Relaxed point defects in Hf5CN4 (R-3m)

Each is one defect in a periodic cell, named by the atoms that it adds and removes. Nearby atoms may have rearranged, and its site needn't be the most stable one. Unless it was free, the lattice is the bulk crystal's, which may come from another functional.

One interstitial He atom (C7HeHf35N28), relaxed in r2SCAN with the lattice free:
71
Lattice="-8.0767 -2.7978 0 14.538 -2.7978 0 24.23 -4.6631 13.1122" pbc="T T T"
Hf -4.843 -2.815 0.023
Hf -1.627 -2.818 0.004
Hf 1.611 -2.805 0.023
Hf 4.864 -2.815 0.004
Hf 8.077 -2.791 0.004
Hf 14.545 -2.804 0.023
N 4.84 -4.675 1.329
N 8.082 -4.672 1.322
N 11.312 -4.666 1.329
N -0.001 -1.873 1.322
N 3.232 -1.879 1.322
N 6.464 -1.875 1.335
N 9.699 -1.881 1.329
Hf -0.001 -3.737 2.604
Hf 3.236 -3.736 2.602
Hf 6.468 -3.74 2.604
Hf 9.689 -3.74 2.602
Hf 12.927 -3.745 2.602
Hf 16.156 -3.741 2.621
Hf 4.846 -0.947 2.604
N 9.696 -5.604 3.871
N 12.925 -5.607 3.874
N 16.157 -5.608 3.871
N 4.85 -2.807 3.874
N 8.078 -2.807 3.874
N 11.31 -2.808 3.863
N 14.537 -2.808 3.871
Hf 4.855 -4.672 5.249
Hf 11.307 -4.68 5.249
Hf 9.69 -1.87 5.249
Hf 8.083 -4.673 5.263
Hf 14.538 -4.669 5.263
Hf 17.768 -4.677 5.263
Hf 21.002 -4.673 5.257
C 14.537 -6.537 6.555
C 17.772 -6.54 6.556
C 21.005 -6.537 6.555
C 9.696 -3.739 6.556
C 12.923 -3.74 6.556
C 16.156 -3.741 6.558
C 19.386 -3.744 6.555
Hf 12.915 -5.608 7.844
Hf 19.393 -5.613 7.844
Hf 22.62 -5.596 7.844
Hf 25.848 -5.606 7.761
Hf 9.698 -5.617 7.85
Hf 16.144 -5.603 7.85
Hf 14.548 -2.8 7.85
N 25.849 -7.557 9.232
N 22.616 -7.471 9.238
N 16.08 -7.429 9.232
N 19.46 -7.427 9.232
N 14.541 -4.674 9.238
N 17.771 -4.673 9.238
N 21.002 -4.673 9.247
He 25.848 -5.606 9.795
Hf 14.539 -6.533 10.523
Hf 21.007 -6.54 10.523
Hf 33.92 -6.542 10.523
Hf 24.148 -6.586 10.57
Hf 27.546 -6.588 10.57
Hf 30.694 -6.538 10.552
Hf 17.772 -6.442 10.57
N 20.989 -8.39 11.818
N 24.251 -8.399 11.818
N 27.45 -8.406 11.821
N 30.688 -8.422 11.818
N 19.395 -5.616 11.821
N 22.621 -5.593 11.821
N 25.848 -5.606 11.859
Hf 35.54 -7.471 13.106

One interstitial H atom (C7HHf35N28), relaxed in r2SCAN with the lattice free:
71
Lattice="-8.0686 -2.795 0 14.5234 -2.795 0 24.2057 -4.6584 13.1076" pbc="T T T"
Hf -4.817 -2.79 0.02
Hf -1.59 -2.787 0.003
Hf 1.599 -2.783 0.003
Hf 4.844 -2.796 0.029
Hf 8.067 -2.817 0.02
Hf 11.284 -2.781 0.02
Hf 0.001 -0.023 0.003
N 4.853 -4.675 1.314
N 8.064 -4.677 1.319
N 11.319 -4.658 1.319
N 1.606 -4.644 1.319
N 3.213 -1.864 1.314
N 6.467 -1.85 1.314
N 0.003 -1.865 1.457
Hf 0.001 -3.739 2.618
Hf 3.233 -3.729 2.598
Hf 6.458 -3.726 2.598
Hf 9.686 -3.728 2.603
Hf 12.905 -3.72 2.618
Hf 16.151 -3.724 2.618
Hf 4.843 -0.934 2.598
N 9.69 -5.591 3.891
N 12.913 -5.59 3.887
N 16.139 -5.592 3.887
N 4.844 -2.796 3.885
N 8.07 -2.8 3.891
N 11.297 -2.792 3.891
N 14.528 -2.797 3.887
Hf 4.847 -4.656 5.272
Hf 8.073 -4.657 5.273
Hf 11.296 -4.661 5.273
Hf 14.527 -4.66 5.282
Hf 17.756 -4.664 5.272
Hf 20.977 -4.659 5.272
Hf 24.211 -4.662 5.273
C 11.297 -6.521 6.563
C 14.526 -6.525 6.56
C 17.753 -6.526 6.563
C 20.985 -6.523 6.563
C 9.686 -3.728 6.568
C 12.912 -3.726 6.56
C 16.143 -3.728 6.56
Hf 19.368 -5.591 7.848
Hf 9.682 -5.594 7.858
Hf 12.914 -5.593 7.855
Hf 16.141 -5.59 7.855
Hf 22.594 -5.587 7.858
Hf 25.827 -5.593 7.858
Hf 14.525 -2.796 7.855
N 19.37 -7.456 9.24
N 14.527 -4.66 9.239
N 17.752 -4.661 9.24
N 20.982 -4.657 9.24
N 22.606 -7.449 9.253
N 25.813 -7.448 9.253
N 24.208 -4.672 9.253
Hf 14.52 -6.518 10.512
Hf 17.758 -6.525 10.507
Hf 20.981 -6.518 10.507
Hf 27.444 -6.52 10.512
Hf 30.663 -6.531 10.512
Hf 33.887 -6.526 10.507
Hf 24.209 -6.523 10.556
N 24.206 -8.522 11.766
N 20.993 -8.38 11.799
N 27.425 -8.38 11.799
N 30.664 -8.399 11.799
N 19.368 -5.591 11.799
N 22.479 -5.521 11.766
N 25.942 -5.526 11.766
H 24.209 -6.523 12.461

One interstitial F atom (C7FHf35N28), relaxed in r2SCAN with the lattice free:
71
Lattice="-8.0942 -2.8039 0 14.5696 -2.8039 0 24.2826 -4.6732 13.1552" pbc="T T T"
N 0 -1.871 1.06
N 1.605 -4.665 1.304
N 4.862 -4.7 1.305
N 8.092 -4.692 1.304
N 11.348 -4.668 1.304
N 3.214 -1.864 1.305
N 6.494 -1.854 1.305
Hf 0.004 -3.824 2.561
Hf 3.251 -3.745 2.585
Hf 6.473 -3.727 2.585
Hf 9.713 -3.74 2.572
Hf 12.877 -3.702 2.561
Hf 16.259 -3.695 2.561
Hf 4.846 -0.945 2.585
F 14.57 -4.675 3.309
N 9.694 -5.618 3.871
N 4.857 -2.806 3.882
N 8.097 -2.785 3.871
N 11.349 -2.819 3.871
N 12.722 -5.734 3.951
N 16.41 -5.746 3.951
N 6.483 -5.35 3.951
Hf 16.209 -7.479 5.293
Hf 4.875 -4.671 5.296
Hf 8.084 -4.657 5.293
Hf 11.322 -4.693 5.293
Hf 17.802 -4.693 5.296
Hf 21.033 -4.662 5.296
Hf 14.57 -4.675 5.408
C 14.571 -6.537 6.59
C 17.817 -6.549 6.594
C 21.044 -6.534 6.594
C 9.713 -3.74 6.587
C 12.957 -3.745 6.59
C 16.181 -3.743 6.59
C 19.418 -3.746 6.594
Hf 21.049 -8.403 7.903
Hf 9.709 -5.612 7.887
Hf 12.94 -5.612 7.903
Hf 16.196 -5.618 7.903
Hf 19.426 -5.61 7.893
Hf 22.664 -5.605 7.887
Hf 25.906 -5.612 7.887
N 19.422 -7.481 9.269
N 22.665 -7.481 9.275
N 25.903 -7.478 9.275
N 14.57 -4.675 9.284
N 17.808 -4.67 9.269
N 21.049 -4.678 9.269
N 24.281 -4.675 9.275
Hf 30.759 -6.552 10.545
Hf 33.997 -6.551 10.538
Hf 14.563 -6.541 10.545
Hf 17.813 -6.54 10.538
Hf 21.038 -6.542 10.538
Hf 24.283 -6.544 10.521
Hf 27.527 -6.54 10.545
N 24.279 -8.407 11.817
N 27.52 -8.413 11.811
N 30.758 -8.414 11.811
N 19.426 -5.61 11.822
N 22.671 -5.61 11.817
N 25.898 -5.616 11.817
N 29.14 -5.61 11.811
Hf 16.195 -7.462 13.129
Hf 19.43 -7.479 13.134
Hf 22.646 -7.482 13.129
Hf 25.914 -7.493 13.129
Hf 29.139 -7.479 13.141
Hf 32.375 -7.482 13.134
Hf 35.613 -7.476 13.134

One interstitial O atom (C7Hf35N28O), relaxed in r2SCAN with the lattice free:
71
Lattice="-8.0901 -2.8025 0 14.5622 -2.8025 0 24.2703 -4.6708 13.1763" pbc="T T T"
O 12.947 -3.74 0.653
N 8.067 -4.691 1.314
N 3.239 -1.872 1.337
N 9.739 -1.886 1.314
N 6.473 -1.841 1.314
N 11.078 -4.81 1.416
N 4.865 -4.389 1.416
N 0.245 -2.021 1.416
Hf 0.014 -3.751 2.634
Hf 3.235 -3.74 2.636
Hf 6.479 -3.725 2.634
Hf 9.696 -3.744 2.634
Hf 16.185 -3.736 2.636
Hf 4.859 -0.941 2.636
Hf 12.947 -3.74 2.66
N 9.705 -5.618 3.91
N 12.948 -5.586 3.89
N 16.194 -5.609 3.91
N 4.852 -2.796 3.91
N 8.093 -2.806 3.909
N 11.348 -2.818 3.89
N 14.545 -2.817 3.89
Hf 4.861 -4.666 5.298
Hf 8.091 -4.672 5.302
Hf 11.32 -4.675 5.298
Hf 14.57 -4.682 5.298
Hf 17.801 -4.674 5.304
Hf 21.04 -4.673 5.302
Hf 24.273 -4.677 5.302
C 14.568 -6.541 6.591
C 17.8 -6.545 6.589
C 21.034 -6.541 6.591
C 9.711 -3.744 6.591
C 12.947 -3.74 6.587
C 16.182 -3.738 6.589
C 19.422 -3.74 6.589
Hf 9.706 -5.611 7.876
Hf 12.946 -5.603 7.87
Hf 16.187 -5.612 7.876
Hf 19.42 -5.603 7.876
Hf 22.655 -5.608 7.87
Hf 25.896 -5.61 7.87
Hf 14.561 -2.809 7.87
N 16.193 -7.473 9.259
N 19.413 -7.479 9.258
N 22.653 -7.487 9.259
N 25.896 -7.481 9.258
N 14.567 -4.668 9.258
N 17.801 -4.674 9.274
N 21.029 -4.667 9.259
Hf 21.025 -6.56 10.539
Hf 14.556 -6.523 10.539
Hf 24.294 -6.545 10.539
Hf 17.798 -6.543 10.551
Hf 27.509 -6.543 10.564
Hf 30.746 -6.54 10.551
Hf 33.983 -6.545 10.551
N 22.655 -5.608 11.548
N 21.063 -8.395 11.851
N 24.249 -8.402 11.851
N 27.509 -8.441 11.851
N 30.75 -8.436 11.851
N 19.439 -5.591 11.851
N 25.865 -5.593 11.851
Hf 16.206 -7.461 13.143
Hf 19.398 -7.487 13.142
Hf 22.658 -7.504 13.143
Hf 25.91 -7.489 13.142
Hf 29.129 -7.454 13.142
Hf 35.574 -7.465 13.143
Hf 32.363 -7.477 13.165

One interstitial Cl atom (C7ClHf35N28), relaxed in r2SCAN with the lattice free:
71
Lattice="-8.1215 -2.8224 0.0043 6.4944 -5.6368 0.0034 24.3568 -4.702 13.2323" pbc="T T T"
N -1.607 -4.635 0.975
N 4.915 -4.513 1.243
N 0.015 -7.483 1.322
N 3.267 -7.533 1.318
N 1.626 -4.67 1.289
N 0.011 -1.873 1.32
N 3.236 -1.835 1.296
Hf 4.878 -6.288 2.362
Hf 0.071 -3.823 2.545
Hf 1.689 -6.576 2.626
Hf 8.088 -6.542 2.622
Hf -3.308 -3.829 2.556
Hf 3.229 -3.73 2.613
Hf 6.543 -3.673 2.631
N 6.507 -1.807 3.35
N 8.074 -8.435 3.913
N 3.256 -5.602 3.914
N 6.517 -5.557 3.892
N 9.791 -5.636 3.906
Cl 4.891 -8.009 3.973
N 4.586 -2.953 4.013
N 8.423 -2.976 4.011
Hf 16.237 -7.477 5.349
Hf 4.862 -4.687 5.326
Hf 8.141 -4.666 5.35
Hf 12.993 -7.582 5.422
Hf 9.767 -7.499 5.359
Hf 6.664 -7.424 5.498
Hf 11.235 -4.612 5.506
C 11.39 -6.551 6.649
C 14.615 -6.543 6.644
C 9.75 -9.375 6.663
C 12.995 -9.378 6.657
C 8.17 -6.522 6.7
C 9.725 -3.699 6.7
C 13 -3.721 6.661
Hf 12.992 -11.23 7.977
Hf 11.363 -8.425 7.966
Hf 14.639 -8.425 7.975
Hf 17.877 -8.402 7.973
Hf 9.745 -5.612 7.98
Hf 13.007 -5.595 7.951
Hf 16.264 -5.608 7.973
N 19.508 -7.475 9.341
N 14.619 -10.282 9.362
N 17.873 -10.307 9.363
N 12.996 -7.471 9.352
N 16.244 -7.467 9.351
N 14.625 -4.666 9.351
N 17.887 -4.663 9.36
Hf 17.883 -12.18 10.625
Hf 16.26 -9.353 10.616
Hf 19.49 -9.344 10.609
Hf 22.751 -9.339 10.583
Hf 17.871 -6.557 10.607
Hf 14.623 -6.539 10.61
Hf 21.113 -6.529 10.605
N 19.494 -11.223 11.877
N 22.746 -11.216 11.875
N 17.879 -8.415 11.907
N 21.132 -8.41 11.88
N 24.367 -8.419 11.885
N 19.495 -5.602 11.879
N 22.746 -5.583 11.858
Hf 22.758 -13.103 13.206
Hf 21.105 -10.307 13.208
Hf 24.384 -10.322 13.211
Hf 27.605 -10.288 13.203
Hf 19.51 -7.47 13.203
Hf 25.983 -7.466 13.196
Hf 22.754 -7.428 13.213

One interstitial B atom (BC7Hf35N28), relaxed in r2SCAN with the lattice free:
71
Lattice="-1.6235 -8.3715 0.0276 6.4968 -5.5815 0.018 -8.1229 23.2118 13.1382" pbc="T T T"
Hf 3.236 -5.582 0.022
Hf 1.75 -8.447 0.083
Hf 6.375 -5.676 0.063
N -1.58 -4.727 1.294
N 1.582 -4.729 1.314
N 4.849 -4.695 1.348
N 3.294 -7.486 1.354
N -0.015 -1.916 1.354
N 3.264 -1.905 1.358
N -0.003 -7.48 1.591
Hf 0.009 -3.788 2.593
Hf 3.25 -3.761 2.615
Hf -1.626 -0.975 2.644
Hf 1.63 -0.979 2.611
Hf -0.026 1.825 2.612
Hf -1.623 4.612 2.623
Hf 1.651 -6.562 2.651
N -1.611 -2.846 3.895
N 1.611 -2.839 3.903
N 3.251 -0.051 3.902
N -3.253 -0.039 3.904
N 0.006 -0.044 3.903
N -1.624 2.749 3.893
N 1.63 2.752 3.881
Hf -0.004 -1.905 5.285
Hf -1.631 0.889 5.281
Hf 1.625 0.884 5.28
Hf -3.241 3.674 5.264
Hf 0.007 3.685 5.274
Hf -1.621 6.471 5.27
Hf -3.24 9.258 5.25
C -3.249 7.401 6.548
C -3.248 1.821 6.571
C 0.005 1.821 6.568
C -4.871 4.614 6.557
C -1.624 4.611 6.555
C 1.625 4.607 6.555
C 0.006 7.402 6.552
Hf -1.607 2.758 7.845
Hf -3.242 5.544 7.847
Hf -4.858 8.33 7.843
Hf -1.626 8.321 7.84
Hf -3.256 11.129 7.807
Hf -0.014 -0.038 7.867
Hf -0.005 5.547 7.856
N -4.895 6.468 9.236
N -1.617 6.464 9.212
N -6.492 9.264 9.234
N -3.273 9.279 9.208
N 0.027 9.28 9.206
N -4.852 12.046 9.215
N -1.62 12.073 9.203
Hf -1.625 10.197 10.379
Hf -1.625 4.647 10.537
Hf -3.221 7.382 10.524
Hf -4.876 10.198 10.517
Hf -6.505 12.967 10.517
Hf -3.25 13.002 10.496
Hf -4.859 15.783 10.512
N -3.441 11.234 11.734
N -6.305 16.813 11.712
N -6.479 11.088 11.823
N -1.642 13.817 11.844
N -4.834 13.895 11.812
N -3.28 16.689 11.811
B -8.122 13.947 11.856
N -8.119 15.359 12.352
Hf -3.223 14.783 13.15
Hf -8.116 17.375 13.069
Hf -6.504 20.367 13.114
Hf -4.89 12.029 13.172
